Relaxed structures: AgTaO3/SrZrO3 on NdScO3(001)

Each layer is strained to the substrate's lattice, and an alloy is one ordered cell. In a superlattice, the layers' middles were held while the interfaces relaxed.

A superlattice of the two layers (Ag11O72Sr13Ta11Zr13), relaxed in r2SCAN:
120
Lattice="5.683 0 0 0 5.683 0 0 0 48.5181" pbc="T T T"
Zr 2.856 2.826 0.003
O 4.107 1.095 0.122
O 4.54 4.017 0.11
Ag 5.668 2.762 1.93
Ag 2.873 5.587 1.936
O 0.391 5.681 1.923
O 2.418 2.88 2.007
O 4.337 1.464 3.617
O 4.222 4.304 3.627
Ta 2.854 2.653 3.887
Ta 0.008 5.502 3.887
O 1.52 1.307 4.148
O 1.341 4.17 4.162
O 5.329 0.027 5.82
Ag 0.021 2.776 5.839
O 3.201 2.872 5.83
Ag 2.831 5.612 5.843
O 1.422 1.42 7.532
O 1.42 4.261 7.532
Ta 0 0 7.767
Ta 2.841 2.841 7.767
O 4.263 1.422 8.002
O 4.261 4.263 8.002
O 0.35 0 9.709
Ag 2.864 0 9.709
O 2.491 2.841 9.709
Ag 5.661 2.842 9.709
O 4.263 1.422 11.415
O 4.261 4.263 11.415
Ta 0 0 11.65
Ta 2.841 2.841 11.65
O 1.422 1.42 11.885
O 1.42 4.261 11.885
Ag 2.819 0 13.592
O 5.333 0 13.592
Ag 0.022 2.841 13.592
O 3.192 2.842 13.592
O 1.48 1.369 15.27
O 1.36 4.211 15.302
Ta 0.012 0.165 15.528
Ta 2.84 3.001 15.53
O 4.349 1.515 15.765
O 4.176 4.352 15.779
Ag 2.841 0.11 17.42
O 2.486 2.756 17.462
Ag 0.003 2.951 17.455
O 0.344 5.675 17.469
O 4.327 4.181 19.13
O 4.144 1.287 19.254
Ta 5.677 0.136 19.421
Ta 2.855 2.995 19.406
O 1.556 4.384 19.627
O 1.327 1.492 19.699
O 3.188 2.844 21.319
O 5.369 5.509 21.32
Sr 2.83 0.191 21.418
Ag 5.663 2.962 21.527
O 1.148 1.72 23.132
O 1.769 4.636 23.279
Zr 2.827 2.871 23.458
Zr 0.013 5.67 23.456
O 3.998 1.183 23.666
O 4.478 4.074 23.857
O 0.358 0.14 25.53
Sr 5.653 2.681 25.531
O 2.468 2.886 25.53
Sr 2.882 5.538 25.518
O 4.535 3.998 27.33
O 3.989 1.155 27.355
Zr 0.002 0.01 27.623
Zr 2.84 2.847 27.623
O 1.145 1.704 27.927
O 1.699 4.548 27.891
Sr 2.818 0.167 29.708
O 3.201 2.764 29.715
Sr 0.019 3.009 29.715
O 5.324 5.593 29.714
O 1.14 1.701 31.523
O 1.701 4.543 31.523
Zr 0 0 31.805
Zr 2.841 2.841 31.805
O 3.982 1.14 32.086
O 4.543 3.982 32.086
O 0.36 0.088 33.894
Sr 5.661 2.677 33.894
O 2.481 2.93 33.894
Sr 2.863 5.518 33.894
O 3.982 1.14 35.702
O 4.543 3.982 35.702
Zr 0 0 35.983
Zr 2.841 2.841 35.983
O 1.14 1.701 36.264
O 1.701 4.543 36.264
Sr 2.82 0.165 38.072
O 3.202 2.753 38.072
Sr 0.022 3.006 38.072
O 5.323 5.595 38.072
O 1.14 1.695 39.89
O 1.705 4.537 39.889
Zr 2.846 2.833 40.164
Zr 0 5.675 40.162
O 3.98 1.127 40.445
O 4.55 3.968 40.444
O 0.35 0.065 42.264
Sr 5.669 2.665 42.261
O 2.498 2.911 42.257
Sr 2.864 5.503 42.26
O 3.98 1.101 44.09
O 4.556 3.949 44.096
Zr 0.011 5.654 44.348
Zr 2.845 2.81 44.353
O 1.135 1.679 44.608
O 1.71 4.52 44.615
Sr 2.839 0.106 46.448
O 3.187 2.727 46.431
Sr 0.021 2.95 46.449
O 5.361 5.585 46.476
O 1.255 1.45 48.119
O 1.531 4.373 48.106
Ta 0.027 5.658 48.502
